Relaxed structures: Pa-3 MgTe2(110) on Pnma Sb2Se3(100)

2 cells of MgTe2(110) on 3 of Sb2Se3(100), with [1-1-1] along [010]; the film is strained by +1.2% and −1.8% in the plane and +0.4% along its normal. The learned potential PET-MAD placed the film on the substrate, for up to three pairs of terminations. DFT then relaxed up to 6 Å on each side of the interface, with the rest of the substrate held and the rest of the film rigid, and the same atoms of each slab alone.

The interface (36 Mg, 48 Sb, 72 Se and 72 Te atoms), relaxed in r2SCAN+rVV10:
228
Lattice="-11.9745 0 0 -3.9915 -11.6356 0 0 0 60.48" pbc="T T F"
Se -14.972 -9.415 6.773
Se -10.981 -9.415 6.773
Se -6.989 -9.415 6.773
Sb -12.98 -11.11 7.645
Sb -8.989 -11.11 7.645
Sb -4.997 -11.11 7.645
Se -12.978 -6.355 7.591
Se -8.986 -6.355 7.591
Se -4.995 -6.355 7.591
Sb -10.982 -7.593 8.835
Sb -6.991 -7.593 8.835
Sb -2.999 -7.593 8.835
Se -10.977 -1.552 8.769
Se -6.986 -1.552 8.769
Se -2.994 -1.552 8.769
Sb -12.978 -3.757 9.752
Sb -8.986 -3.757 9.752
Sb -4.995 -3.757 9.752
Se -12.974 -10.143 10.023
Se -8.983 -10.143 10.023
Se -4.991 -10.143 10.023
Se -10.981 -5.22 10.854
Se -6.989 -5.22 10.854
Se -2.998 -5.22 10.854
Sb -10.982 -0.424 11.098
Sb -6.99 -0.424 11.098
Sb -2.999 -0.424 11.098
Se -8.981 -2.251 11.923
Se -4.989 -2.251 11.923
Se -0.998 -2.251 11.923
Se -10.977 -8.068 12.877
Se -6.985 -8.068 12.877
Se -2.994 -8.068 12.877
Sb -12.972 -6.258 13.657
Sb -8.981 -6.258 13.657
Sb -4.989 -6.258 13.657
Se -12.972 -11.002 13.869
Se -8.981 -11.002 13.869
Se -4.989 -11.002 13.869
Se -10.977 -4.331 14.758
Se -6.985 -4.331 14.758
Se -2.994 -4.331 14.758
Sb -14.968 -9.64 15.039
Sb -10.977 -9.64 15.039
Sb -6.985 -9.64 15.039
Sb -8.981 -1.996 15.758
Sb -4.989 -1.996 15.758
Sb -0.998 -1.996 15.758
Se -12.972 -7.304 16.038
Se -8.981 -7.304 16.038
Se -4.989 -7.304 16.038
Se -10.977 -0.633 16.928
Se -6.985 -0.633 16.928
Se -2.994 -0.633 16.928
Sb -10.977 -5.378 17.14
Sb -6.985 -5.378 17.14
Sb -2.994 -5.378 17.14
Se -12.972 -3.567 17.919
Se -8.981 -3.567 17.919
Se -4.989 -3.567 17.919
Se -14.968 -9.385 18.874
Se -10.977 -9.385 18.874
Se -6.985 -9.385 18.874
Sb -12.972 -11.196 19.653
Sb -8.981 -11.196 19.653
Sb -4.989 -11.196 19.653
Se -12.972 -6.451 19.865
Se -8.981 -6.451 19.865
Se -4.989 -6.451 19.865
Se -10.977 -1.487 20.755
Se -6.985 -1.487 20.755
Se -2.994 -1.487 20.755
Sb -10.977 -7.814 21.035
Sb -6.985 -7.814 21.035
Sb -2.994 -7.814 21.035
Sb -12.972 -3.822 21.754
Sb -8.981 -3.822 21.754
Sb -4.989 -3.822 21.754
Se -12.972 -10.149 22.035
Se -8.981 -10.149 22.035
Se -4.989 -10.149 22.035
Se -10.977 -5.184 22.924
Se -6.985 -5.184 22.924
Se -2.994 -5.184 22.924
Sb -10.977 -0.44 23.137
Sb -6.985 -0.44 23.137
Sb -2.994 -0.44 23.137
Se -8.981 -2.251 23.916
Se -4.989 -2.251 23.916
Se -0.998 -2.251 23.916
Se -6.889 -7.999 24.748
Se -11.064 -8.008 24.872
Se -3.002 -8.025 24.908
Sb -12.96 -6.159 25.715
Sb -4.988 -6.169 25.717
Sb -9.023 -6.131 25.661
Se -4.873 -11 25.845
Se -9.035 -10.941 25.816
Se -12.983 -10.991 25.914
Se -7.048 -4.315 26.744
Se -10.936 -4.372 26.769
Sb -7.114 -9.395 26.923
Se -2.975 -4.315 26.943
Sb -10.955 -9.566 27.019
Sb -14.93 -9.522 27.058
Sb -0.988 -1.413 27.576
Sb -8.982 -1.675 27.826
Se -8.917 -7.486 27.911
Sb -5.063 -1.902 27.855
Se -5.032 -7.337 28.046
Se -12.969 -7.303 28.082
Se -3.064 -0.384 28.875
Se -11.03 -0.534 29.115
Se -6.97 -0.515 29.12
Sb -10.91 -5.502 29.186
Sb -7.012 -5.252 29.207
Sb -3.058 -5.451 29.257
Se -9.004 -3.476 29.944
Se -5.053 -3.558 29.998
Se -12.792 -4.091 30.322
Te -11.491 -8.057 31.333
Te -2.883 -1.685 31.593
Te -4.019 -11.632 32.454
Te -5.17 -6.144 32.523
Te -7.941 -5.889 32.496
Te -9.2 -0.035 32.492
Mg -12.663 -5.588 32.588
Mg -8.59 -2.896 32.586
Mg -4.709 -0.057 32.925
Mg -4.453 -8.901 33.039
Te -10.159 -9.293 33.45
Te -2.277 -3.419 33.749
Te -13.982 -7.81 33.896
Te -6.169 -2.211 33.936
Mg -12.582 -10.278 34.959
Mg -8.691 -7.25 35.001
Te -11.117 -5.643 35.004
Mg -4.619 -4.491 35.046
Te -10.147 -3.059 34.968
Mg -0.605 -1.444 35.011
Te -6.272 -8.879 35.138
Te -7.075 -11.505 35.211
Te -3.108 -6.673 36.205
Te -7.116 -0.858 36.164
Te -15.075 -11.004 36.402
Te -7.121 -5.211 36.407
Te -12.017 -8.748 37.546
Te -9.264 -8.75 37.547
Mg -12.634 -5.84 37.545
Te -4.034 -2.93 37.546
Te -1.282 -2.932 37.547
Mg -4.651 -0.023 37.545
Mg -4.655 -8.75 37.55
Mg -8.646 -2.932 37.55
Te -6.18 -6.491 38.673
Te -10.171 -0.673 38.673
Te -6.182 -10.857 38.926
Te -10.173 -5.039 38.926
Mg -12.634 -10.201 40.045
Te -3.121 -8.599 40.047
Mg -8.644 -7.295 40.046
Te -2.188 -5.991 40.044
Mg -4.651 -4.383 40.045
Te -7.112 -2.781 40.047
Mg -0.661 -1.477 40.046
Te -6.18 -0.173 40.044
Te -7.117 -9.549 41.172
Te -11.108 -3.732 41.172
Te -11.108 -8.096 41.421
Te -3.125 -2.278 41.421
Mg -4.651 -8.749 42.543
Mg -12.638 -5.841 42.549
Te -8.026 -5.839 42.545
Te -5.273 -5.841 42.546
Mg -8.643 -2.932 42.543
Te -9.264 -0.023 42.546
Mg -4.655 -0.023 42.549
Te -0.043 -0.021 42.545
Te -10.171 -9.4 43.671
Te -2.188 -3.582 43.671
Te -14.165 -7.948 43.924
Te -6.182 -2.13 43.924
Te -7.112 -11.508 45.045
Mg -12.635 -10.204 45.044
Te -6.18 -8.9 45.042
Mg -8.643 -7.292 45.043
Te -11.104 -5.69 45.045
Mg -4.652 -4.386 45.044
Te -10.171 -3.082 45.042
Mg -0.66 -1.474 45.043
Te -3.125 -6.641 46.171
Te -7.117 -0.823 46.171
Te -15.1 -11.005 46.419
Te -7.117 -5.187 46.419
Te -12.017 -8.748 47.543
Te -9.264 -8.75 47.544
Mg -4.655 -8.75 47.547
Mg -12.634 -5.84 47.541
Mg -8.646 -2.932 47.547
Te -4.034 -2.93 47.543
Te -1.282 -2.932 47.544
Mg -4.651 -0.023 47.541
Te -6.207 -6.483 48.693
Te -10.198 -0.665 48.693
Te -6.188 -10.836 48.839
Te -10.179 -5.018 48.839
Te -2.227 -6.016 49.912
Te -6.219 -0.198 49.912
Te -3.048 -8.645 49.978
Te -7.039 -2.827 49.978
Mg -8.724 -7.167 50.106
Mg -0.741 -1.349 50.106
Mg -12.643 -10.277 50.153
Mg -4.66 -4.459 50.153
Te -7.266 -9.562 51.085
Te -11.257 -3.744 51.085
Te -11.098 -8.238 51.65
Te -3.115 -2.42 51.65
Mg -4.818 -8.726 52.115
Mg -8.809 -2.908 52.115
Mg -12.665 -5.841 52.221
Mg -4.682 -0.023 52.221
Te -4.08 -11.504 52.575
Te -5.297 -5.937 52.648
Te -8.071 -5.686 52.575
Te -9.288 -0.119 52.648
Te -9.867 -9.615 53.738
Te -1.884 -3.797 53.738

The strained slab of Pa-3 MgTe2(110) alone (36 Mg and 72 Te atoms), relaxed in r2SCAN+rVV10:
108
Lattice="-11.9745 0 0 -3.9915 -11.6356 0 0 0 35.84" pbc="T T F"
Te -11.34 -7.897 6.707
Te -3.357 -2.079 6.705
Te -4.015 -11.584 7.781
Te -8.006 -5.766 7.781
Te -5.229 -5.991 7.867
Te -9.221 -0.173 7.867
Mg -12.591 -5.87 8.203
Mg -4.608 -0.052 8.202
Mg -4.501 -8.789 8.325
Mg -8.493 -2.971 8.325
Te -10.162 -9.285 8.812
Te -2.179 -3.467 8.811
Te -14.029 -7.946 9.366
Te -6.046 -2.128 9.365
Mg -12.559 -10.344 10.347
Mg -8.632 -7.222 10.296
Mg -4.576 -4.525 10.346
Mg -0.649 -1.404 10.296
Te -7.084 -11.491 10.534
Te -6.243 -8.869 10.483
Te -11.075 -5.673 10.534
Te -10.235 -3.051 10.483
Te -3.11 -6.68 11.609
Te -7.101 -0.862 11.609
Te -15.077 -11.029 11.778
Te -7.095 -5.211 11.778
Te -12.015 -8.758 12.925
Te -9.263 -8.759 12.926
Mg -4.653 -8.759 12.929
Mg -12.632 -5.85 12.923
Mg -8.644 -2.942 12.929
Te -4.032 -2.94 12.925
Te -1.28 -2.942 12.926
Mg -4.649 -0.033 12.923
Te -6.178 -6.501 14.051
Te -10.169 -0.683 14.051
Te -6.18 -10.867 14.304
Te -10.171 -5.049 14.304
Mg -12.632 -10.21 15.423
Te -3.119 -8.609 15.425
Mg -8.642 -7.304 15.424
Te -2.187 -6.001 15.423
Mg -4.649 -4.393 15.423
Te -7.11 -2.791 15.425
Mg -0.659 -1.487 15.424
Te -6.178 -0.183 15.423
Te -7.115 -9.559 16.551
Te -11.106 -3.741 16.551
Te -11.107 -8.106 16.799
Te -3.124 -2.288 16.799
Mg -4.649 -8.759 17.922
Mg -12.636 -5.851 17.927
Te -5.271 -5.851 17.924
Te -8.024 -5.849 17.923
Mg -8.641 -2.941 17.922
Te -9.263 -0.033 17.924
Mg -4.653 -0.033 17.927
Te -0.041 -0.031 17.923
Te -10.169 -9.41 19.049
Te -2.187 -3.592 19.049
Te -14.163 -7.958 19.303
Te -6.18 -2.14 19.303
Te -7.11 -11.518 20.424
Mg -12.633 -10.213 20.423
Te -6.178 -8.91 20.421
Mg -8.641 -7.301 20.422
Te -11.102 -5.7 20.424
Mg -4.65 -4.396 20.423
Te -10.169 -3.092 20.421
Mg -0.658 -1.484 20.422
Te -3.123 -6.65 21.549
Te -7.115 -0.832 21.549
Te -15.098 -11.014 21.798
Te -7.115 -5.197 21.798
Te -12.015 -8.758 22.922
Te -9.263 -8.759 22.922
Mg -4.653 -8.759 22.926
Mg -12.632 -5.85 22.92
Mg -8.644 -2.942 22.926
Te -4.032 -2.94 22.922
Te -1.28 -2.942 22.922
Mg -4.649 -0.033 22.92
Te -6.205 -6.493 24.071
Te -10.197 -0.675 24.071
Te -6.186 -10.846 24.218
Te -10.178 -5.028 24.218
Te -2.225 -6.026 25.291
Te -6.217 -0.208 25.291
Te -3.046 -8.655 25.356
Te -7.038 -2.837 25.356
Mg -12.641 -10.287 25.532
Mg -8.722 -7.177 25.484
Mg -4.658 -4.469 25.532
Mg -0.739 -1.359 25.484
Te -7.264 -9.572 26.464
Te -11.255 -3.754 26.464
Te -11.096 -8.248 27.028
Te -3.113 -2.43 27.028
Mg -4.816 -8.736 27.494
Mg -8.807 -2.918 27.494
Mg -12.663 -5.851 27.6
Mg -4.68 -0.033 27.6
Te -4.078 -11.514 27.954
Te -5.295 -5.947 28.026
Te -8.069 -5.696 27.954
Te -9.286 -0.129 28.026
Te -9.865 -9.625 29.117
Te -1.882 -3.807 29.117
